Relaxed structures from a DFT study of these cases:
- a 2-atom W cluster on bare CoSi2(111), ending in a Si-Co-Si trilayer
- a single W adatom on bare CoSi2(111), ending in a Si-Co-Si trilayer
- a 3-atom W cluster on bare CoSi2(111), ending in a Si-Co-Si trilayer
- a 4-atom W cluster on bare CoSi2(111), ending in a Si-Co-Si trilayer
- a 5-atom W cluster on bare CoSi2(111), ending in a Si-Co-Si trilayer
- a 6-atom W cluster on bare CoSi2(111), ending in a Si-Co-Si trilayer

They can include metastable forms and reference structures, such as a clean host or a free molecule. Learned potentials proposed many of the starting structures, and made any amorphous part.

A slab (Co27Si54W6), relaxed in RPBE with the first 27 atoms held:
87
Lattice="11.2586 0 0 -5.6293 9.7502 0 0 0 26.1" pbc="T T F"
Si 0 0 2
Si 3.753 0 2
Si 7.506 0 2
Si -1.876 3.25 2
Si 1.876 3.25 2
Si 5.629 3.25 2
Si -3.753 6.5 2
Si 0 6.5 2
Si 3.753 6.5 2
Co 0 2.167 2.766
Co 3.753 2.167 2.766
Co 7.506 2.167 2.766
Co -1.876 5.417 2.766
Co 1.876 5.417 2.766
Co 5.629 5.417 2.766
Co -3.753 8.667 2.766
Co 0 8.667 2.766
Co 3.753 8.667 2.766
Si 1.876 1.083 3.532
Si 5.629 1.083 3.532
Si 9.382 1.083 3.532
Si 0 4.333 3.532
Si 3.753 4.333 3.532
Si 7.506 4.333 3.532
Si -1.876 7.584 3.532
Si 1.876 7.584 3.532
Si 5.629 7.584 3.532
Si 3.742 2.172 5.032
Si 0.018 2.189 5.052
Si 7.49 2.185 5.057
Si -1.874 5.415 5.066
Si 1.866 5.389 5.052
Si 5.629 5.392 5.061
Si -3.732 8.678 5.061
Si -0.025 8.67 5.057
Si 3.747 8.67 5.073
Co 1.891 1.105 5.919
Co 5.597 1.101 5.902
Co 9.387 1.122 5.896
Co 3.741 4.309 5.918
Co 1.845 7.559 5.897
Co 5.648 7.572 5.896
Co 0.007 4.329 5.997
Co 7.502 4.332 5.98
Co -1.878 7.586 5.981
Si 7.482 0.013 6.637
Si 0.025 0.021 6.697
Si 3.746 6.467 6.696
Si 3.743 0.003 6.78
Si 1.877 3.25 6.82
Si -1.874 3.296 6.793
Si 5.621 3.256 6.779
Si -3.716 6.478 6.779
Si -0.039 6.475 6.794
Si 9.397 1.209 8.148
Si 1.774 7.508 8.149
Si 5.715 7.533 8.112
Si 1.873 1.096 8.241
Si 5.609 1.095 8.226
Si 3.739 4.328 8.239
Si -0.002 4.335 8.342
Si 7.533 4.336 8.329
Si -1.866 7.557 8.33
Co 7.476 0.018 8.945
Si 3.744 8.671 9.046
Co 0.009 0.029 9.081
Co 3.747 0.004 9.142
Co 5.621 3.252 9.142
Co 3.731 6.476 9.08
Co 1.877 3.25 9.222
Co 7.458 6.526 9.242
Co -1.848 3.207 9.273
Co 0.051 6.497 9.275
Si 3.771 2.154 9.732
Si -1.886 5.422 9.789
Si 7.43 2.174 9.89
Si -0.04 8.729 9.889
Si 5.654 5.263 10.039
Si -3.61 8.72 10.038
Si 0.062 2.21 10.085
Si 1.87 5.343 10.084
W 5.447 7.686 10.719
W 9.344 0.653 10.866
W 2.24 7.833 10.872
W 0.388 0.22 11.738
W 3.757 6.048 11.736
W 3.798 8.655 12.697
